Relaxed surfaces of CoIr (Pmma)

Miller indices refer to the conventional cell with roughly a = 4.2 Å, b = 2.6 Å, c = 4.5 Å. A slab's termination, or an adsorbate's site, needn't be the most stable one. Unless it was free, the lattice is the bulk crystal's, which may come from another functional.

A (100) slab with H2O added as an adsorbate (Co36H2Ir36O), relaxed in r2SCAN with the first 36 atoms held:
75
Lattice="8.0882 0 0 0 8.9758 0 0 0 24.7632" pbc="T T F"
Ir 1.348 0.801 5.942
Ir 4.044 0.801 5.942
Ir 6.74 0.801 5.942
Ir 1.348 5.289 5.942
Ir 4.044 5.289 5.942
Ir 6.74 5.289 5.942
Co 0 2.998 5.962
Co 2.696 2.998 5.962
Co 5.392 2.998 5.962
Co 0 7.486 5.962
Co 2.696 7.486 5.962
Co 5.392 7.486 5.962
Co 0 1.534 7.99
Co 2.696 1.534 7.99
Co 5.392 1.534 7.99
Ir 1.348 3.702 8.006
Ir 4.044 3.702 8.006
Ir 6.74 3.702 8.006
Co 0 6.022 7.99
Co 2.696 6.022 7.99
Co 5.392 6.022 7.99
Ir 1.348 8.19 8.006
Ir 4.044 8.19 8.006
Ir 6.74 8.19 8.006
Ir 1.348 0.814 10.088
Ir 4.044 0.814 10.088
Ir 6.74 0.814 10.088
Co 0 2.97 10.081
Co 2.696 2.97 10.081
Co 5.392 2.97 10.081
Ir 1.348 5.302 10.088
Ir 4.044 5.302 10.088
Ir 6.74 5.302 10.088
Co 0 7.458 10.081
Co 2.696 7.458 10.081
Co 5.392 7.458 10.081
Co -0.001 1.519 12.19
Co 2.686 1.517 12.185
Co 5.404 1.518 12.184
Ir 1.346 3.676 12.175
Ir 4.044 3.672 12.173
Ir 6.742 3.678 12.176
Co 2.695 6.009 12.176
Co 5.395 6.009 12.178
Co 8.087 6.013 12.179
Ir 1.347 8.173 12.181
Ir 4.044 8.163 12.168
Ir 6.74 8.173 12.179
Ir 4.044 0.78 14.243
Ir 1.349 5.279 14.248
Ir 4.044 5.273 14.248
Ir 1.34 0.795 14.286
Ir 6.746 0.794 14.285
Co 2.697 2.952 14.269
Co 5.389 2.951 14.27
Co 8.087 2.95 14.279
Ir 6.74 5.278 14.254
Co 2.703 7.441 14.262
Co 5.388 7.441 14.263
Co 8.085 7.444 14.265
Co 2.742 1.491 16.29
Co 5.348 1.488 16.293
Ir 1.361 3.699 16.311
Ir 4.044 3.692 16.328
Ir 6.731 3.706 16.313
Co 0.012 5.978 16.298
Co 2.704 5.974 16.294
Co 5.371 5.977 16.297
Ir 6.733 8.149 16.312
Ir 1.357 8.152 16.315
Ir 4.041 8.175 16.322
Co 8.075 1.497 16.399
O 0.005 1.42 18.599
H 0.442 0.571 18.759
H 0.637 2.098 18.872

A (100) slab with H2O added as an adsorbate (Co36H2Ir36O, net moment 0.1 μB), relaxed in r2SCAN with the first 36 atoms held:
75
Lattice="8.0882 0 0 0 8.9758 0 0 0 24.7632" pbc="T T F"
Ir 1.348 0.801 5.942
Ir 4.044 0.801 5.942
Ir 6.74 0.801 5.942
Ir 1.348 5.289 5.942
Ir 4.044 5.289 5.942
Ir 6.74 5.289 5.942
Co 0 2.998 5.962
Co 2.696 2.998 5.962
Co 5.392 2.998 5.962
Co 0 7.486 5.962
Co 2.696 7.486 5.962
Co 5.392 7.486 5.962
Co 0 1.534 7.99
Co 2.696 1.534 7.99
Co 5.392 1.534 7.99
Ir 1.348 3.702 8.006
Ir 4.044 3.702 8.006
Ir 6.74 3.702 8.006
Co 0 6.022 7.99
Co 2.696 6.022 7.99
Co 5.392 6.022 7.99
Ir 1.348 8.19 8.006
Ir 4.044 8.19 8.006
Ir 6.74 8.19 8.006
Ir 1.348 0.814 10.088
Ir 4.044 0.814 10.088
Ir 6.74 0.814 10.088
Co 0 2.97 10.081
Co 2.696 2.97 10.081
Co 5.392 2.97 10.081
Ir 1.348 5.302 10.088
Ir 4.044 5.302 10.088
Ir 6.74 5.302 10.088
Co 0 7.458 10.081
Co 2.696 7.458 10.081
Co 5.392 7.458 10.081
Co 0.002 1.523 12.18
Co 2.694 1.523 12.18
Co 5.392 1.522 12.179
Ir 1.348 3.681 12.175
Ir 4.044 3.679 12.175
Ir 6.741 3.679 12.175
Co 0.003 6.015 12.181
Co 2.692 6.015 12.181
Co 5.392 6.01 12.175
Ir 1.348 8.172 12.179
Ir 4.042 8.167 12.176
Ir 6.743 8.167 12.177
Ir 4.044 5.281 14.249
Ir 1.348 0.781 14.277
Ir 4.043 0.793 14.254
Ir 6.742 0.793 14.253
Co 0.005 2.957 14.272
Co 2.691 2.956 14.273
Co 5.392 2.957 14.268
Ir 1.348 5.28 14.257
Ir 6.74 5.283 14.25
Co 5.391 7.445 14.265
Co 0.011 7.454 14.285
Co 2.685 7.454 14.285
Co 2.726 1.51 16.301
Co 5.39 1.502 16.29
Co 8.06 1.51 16.3
Ir 1.348 3.703 16.325
Ir 4.047 3.697 16.321
Ir 6.737 3.697 16.321
Co 2.733 5.979 16.281
Co 5.39 5.982 16.291
Co 8.055 5.98 16.285
Ir 4.067 8.179 16.322
Ir 6.718 8.178 16.32
Ir 1.346 8.221 16.372
O 1.397 7.979 18.699
H 2.253 7.55 18.839
H 0.73 7.314 18.91

A (100) slab with NH3 added as an adsorbate (Co36H3Ir36N), relaxed in r2SCAN with the first 36 atoms held:
76
Lattice="8.0882 0 0 0 8.9758 0 0 0 24.7632" pbc="T T F"
Ir 1.348 0.801 5.942
Ir 4.044 0.801 5.942
Ir 6.74 0.801 5.942
Ir 1.348 5.289 5.942
Ir 4.044 5.289 5.942
Ir 6.74 5.289 5.942
Co 0 2.998 5.962
Co 2.696 2.998 5.962
Co 5.392 2.998 5.962
Co 0 7.486 5.962
Co 2.696 7.486 5.962
Co 5.392 7.486 5.962
Co 0 1.534 7.99
Co 2.696 1.534 7.99
Co 5.392 1.534 7.99
Ir 1.348 3.702 8.006
Ir 4.044 3.702 8.006
Ir 6.74 3.702 8.006
Co 0 6.022 7.99
Co 2.696 6.022 7.99
Co 5.392 6.022 7.99
Ir 1.348 8.19 8.006
Ir 4.044 8.19 8.006
Ir 6.74 8.19 8.006
Ir 1.348 0.814 10.088
Ir 4.044 0.814 10.088
Ir 6.74 0.814 10.088
Co 0 2.97 10.081
Co 2.696 2.97 10.081
Co 5.392 2.97 10.081
Ir 1.348 5.302 10.088
Ir 4.044 5.302 10.088
Ir 6.74 5.302 10.088
Co 0 7.458 10.081
Co 2.696 7.458 10.081
Co 5.392 7.458 10.081
Co 0 1.523 12.179
Co 2.695 1.523 12.179
Co 5.392 1.524 12.177
Ir 1.348 3.681 12.177
Ir 4.043 3.68 12.176
Ir 6.74 3.68 12.176
Co 0.004 6.014 12.183
Co 2.691 6.014 12.183
Co 5.392 6.008 12.176
Ir 1.348 8.17 12.181
Ir 4.041 8.166 12.175
Ir 6.743 8.166 12.175
Ir 4.042 0.793 14.248
Ir 6.742 0.793 14.248
Ir 1.348 0.78 14.273
Co 0.004 2.959 14.274
Co 2.692 2.959 14.274
Co 5.392 2.959 14.268
Ir 1.348 5.282 14.26
Ir 4.042 5.283 14.252
Ir 6.742 5.283 14.253
Co 5.391 7.446 14.26
Co 0.015 7.458 14.29
Co 2.68 7.458 14.29
Co 2.732 1.512 16.292
Co 5.391 1.503 16.286
Co 8.051 1.511 16.292
Ir 1.347 3.695 16.328
Ir 4.047 3.697 16.324
Ir 6.736 3.697 16.324
Co 2.731 5.98 16.283
Co 5.39 5.984 16.288
Co 8.054 5.981 16.283
Ir 4.071 8.179 16.316
Ir 6.711 8.179 16.315
Ir 1.347 8.219 16.42
N 1.352 8.054 18.594
H 0.538 7.549 18.925
H 2.186 7.58 18.924
H 1.334 0.012 18.989
